Relaxed surfaces of RaZnCl2F2 (Cmc21)

Miller indices refer to the conventional cell with roughly a = 4.9 Å, b = 15.4 Å, c = 6.5 Å. A slab's termination, or an adsorbate's site, needn't be the most stable one. Unless it was free, the lattice is the bulk crystal's, which may come from another functional.

A (010) slab (8 Cl, 8 F, 4 Ra and 4 Zn atoms), relaxed in r2SCAN with the first 10 atoms held:
24
Lattice="5.0004 0 0 0 6.4811 0 0 0 29.3336" pbc="T T F"
Cl 2.5 6.38 11.77
Zn 0 6.184 11.939
Ra 2.5 3.549 13.17
Cl 0 1.699 13.362
F 0 5.185 13.663
F 2.5 1.945 15.67
Cl 2.5 4.94 15.972
Ra 0 0.308 16.163
Zn 2.5 2.943 17.395
Cl 0 3.14 17.564
Cl 0 5.358 7.448
F 0 2.204 8.321
Ra 2.5 0.706 8.681
Zn 0 3.899 9.197
Cl 2.5 3.756 9.56
F 0 0.385 10.175
F 0 4.241 11.139
F 2.5 1.001 18.195
F 2.5 3.626 19.159
Cl 0 0.515 19.774
Zn 2.5 0.658 20.137
Ra 0 3.946 20.653
F 2.5 5.445 21.012
Cl 2.5 2.118 21.886

A (010) slab (8 Cl, 8 F, 4 Ra and 4 Zn atoms), relaxed in r2SCAN:
24
Lattice="5.0004 0 0 0 6.4811 0 0 0 30.4663" pbc="T T F"
F 0 4.304 8.277
Cl 2.5 6.397 8.445
Zn 0 6.024 9.009
Ra 2.5 3.533 9.832
Cl 0 1.607 9.954
F 0 5.092 10.75
F 2.5 1.98 12.344
Cl 2.5 4.964 12.672
Ra 0 0.331 12.933
Zn 2.5 3.005 14.076
Cl 0 3.202 14.257
F 2.5 1.047 14.792
F 2.5 4.287 15.675
Cl 0 6.442 16.209
Zn 2.5 6.246 16.391
Ra 0 3.572 17.533
Cl 2.5 1.723 17.795
F 2.5 5.22 18.123
F 0 1.851 19.716
Cl 0 4.847 20.512
Ra 2.5 0.293 20.634
Zn 0 2.783 21.457
Cl 2.5 3.156 22.022
F 0 1.063 22.189

A (100) slab (20 Cl, 20 F, 10 Ra and 10 Zn atoms), relaxed in r2SCAN with the first 12 atoms held:
60
Lattice="6.4811 0 0 0 15.4204 0 0 0 25.9208" pbc="T T F"
Cl 6.38 0.958 12.96
Ra 3.549 2.359 12.96
F 1.945 4.858 12.96
Cl 4.94 5.16 12.96
Zn 2.943 6.583 12.96
F 0.977 7.273 12.96
F 4.217 8.147 12.96
Zn 6.184 8.838 12.96
Cl 1.699 10.26 12.96
F 5.185 10.562 12.96
Ra 0.308 13.062 12.96
Cl 3.14 14.462 12.96
Cl 4.787 5.194 7.331
Cl 1.546 10.227 7.331
Cl 6.321 1.001 7.958
Cl 3.08 14.419 7.958
Zn 3.04 6.466 8.109
F 1.272 7.32 8.071
F 4.512 8.1 8.071
Zn 6.28 8.954 8.109
Ra 3.402 2.402 8.241
Ra 0.162 13.019 8.241
F 2.008 4.719 8.364
F 5.248 10.701 8.364
Ra 0.16 5.431 10.237
Ra 3.4 9.989 10.237
F 5.042 2.933 10.317
F 1.802 12.487 10.317
F 4.161 0.5 10.443
Zn 6.126 1.137 10.373
Zn 2.886 14.283 10.373
F 0.92 14.92 10.443
Cl 3.245 6.672 10.478
Cl 0.005 8.749 10.478
Cl 1.519 2.581 10.62
Cl 4.759 12.839 10.62
Cl 1.519 2.581 15.301
Cl 4.759 12.839 15.301
Cl 3.245 6.672 15.443
Cl 0.005 8.749 15.443
F 4.161 0.5 15.477
Zn 6.126 1.137 15.548
Zn 2.886 14.283 15.548
F 0.92 14.92 15.477
F 5.042 2.933 15.604
F 1.802 12.487 15.604
Ra 0.16 5.431 15.684
Ra 3.4 9.989 15.684
F 2.008 4.719 17.557
F 5.248 10.701 17.557
Ra 3.402 2.402 17.679
Ra 0.162 13.019 17.679
Zn 3.04 6.466 17.811
F 1.272 7.32 17.85
F 4.512 8.1 17.85
Zn 6.28 8.954 17.811
Cl 6.321 1.001 17.963
Cl 3.08 14.419 17.963
Cl 4.787 5.194 18.59
Cl 1.546 10.227 18.59

A (021) slab (24 Cl, 24 F, 12 Ra and 12 Zn atoms), relaxed in r2SCAN with the first 30 atoms held:
72
Lattice="10.0008 0 0 -2.5002 10.0723 0 0 0 30.8035" pbc="T T F"
Zn 0 8.659 12.308
Zn 5 8.659 12.308
Cl 2.5 8.656 12.568
Cl 7.501 8.656 12.568
Cl 2.5 0.96 12.921
Cl 7.501 0.96 12.921
Cl 0 5.043 13.722
Cl 5 5.043 13.722
F 0 8.281 14.29
F 5 8.281 14.29
Ra 0 2.004 14.46
Ra 5 2.004 14.46
Ra 2.5 6.38 15.015
Ra 7.501 6.38 15.015
F 2.5 3.434 15.395
F 7.501 3.434 15.395
F 2.5 0.963 16.208
F 7.501 0.963 16.208
Zn 0 9.018 16.24
Zn 5 9.018 16.24
Cl 2.5 9.274 16.281
Cl 7.501 9.274 16.281
F 0 7.055 16.585
F 5 7.055 16.585
Zn 2.5 2.757 17.27
Zn 7.501 2.757 17.27
Cl 0 2.754 17.529
Cl 5 2.754 17.529
Cl 2.5 5.131 17.882
Cl 7.501 5.131 17.882
Cl -0.127 7.229 7.531
Cl 0.016 1.027 8.356
Cl 4.942 0.396 8.843
F 4.057 4.94 9.422
Ra 7.677 8.135 9.427
Ra 2.205 7.075 9.522
F 0.837 4.639 9.597
Ra 2.509 2.291 9.914
Ra 7.442 1.902 9.956
F -0.248 9.377 10.49
F 5.337 9.358 10.46
Cl 7.523 5.073 10.829
Zn 4.812 4.926 11.23
F 5.099 2.98 11.282
Zn -0.079 4.788 11.293
F 0.061 6.882 11.296
F 4.895 6.915 11.301
F -0.188 2.825 11.536
Cl 2.493 4.793 11.997
Cl -0.108 9.264 18.825
Cl 5.198 9.334 18.752
F 2.607 2.279 19.182
F 7.345 2.401 19.229
Ra 4.995 6.272 19.24
Ra -0.004 6.217 19.342
Ra 5.083 0.498 19.906
F 2.751 7.728 20.188
F 7.33 7.469 20.436
Ra 0.021 0.257 20.757
Zn 2.574 3.118 20.941
F 2.417 5.033 20.948
Zn 7.514 3.121 21.059
Cl -0.126 3.436 21.224
Cl 4.962 3.377 21.291
F 7.465 1.277 21.582
F 7.388 5.032 21.62
F 2.335 1.397 21.656
Zn 2.578 6.779 21.891
Zn 7.076 6.804 22.254
Cl 0.568 7.288 22.506
Cl 4.655 6.774 22.696
Cl 7.551 8.482 23.526

A (110) slab (12 Cl, 12 F, 6 Ra and 6 Zn atoms), relaxed in r2SCAN with the first 16 atoms held:
36
Lattice="6.4811 0 0 0 8.1054 0 0 0 30.4593" pbc="T T F"
Zn 2.943 6.262 12.504
F 0.977 6.918 12.717
F 4.217 7.75 12.986
Zn 6.184 0.301 13.199
Cl 1.699 1.655 13.638
F 5.185 1.941 13.731
Ra 0.308 4.319 14.502
Cl 3.14 5.652 14.934
Cl 6.38 7.474 15.525
Ra 3.549 0.701 15.957
F 1.945 3.079 16.728
Cl 4.94 3.366 16.821
Zn 2.943 4.719 17.26
F 0.977 5.376 17.473
F 4.217 6.208 17.743
Zn 6.184 6.864 17.956
F 6.432 8.078 8.053
Cl 1.406 3.305 8.424
Zn 6.287 1.755 8.573
F 4.677 2.671 8.835
Ra 0.262 6.1 9.814
Cl 3.189 7.162 10.174
Cl 6.436 1.093 10.903
Ra 3.319 2.267 11.063
F 1.911 4.643 11.89
Cl 4.931 4.816 12.001
Cl 1.69 0.204 18.458
F 5.152 0.377 18.569
Ra 0.078 2.754 19.397
Cl 3.196 3.927 19.556
Cl 6.429 5.964 20.286
Ra 3.502 7.026 20.645
F 1.436 2.349 21.625
Zn 3.047 3.266 21.887
Cl 4.646 1.716 22.035
F 3.191 5.048 22.406
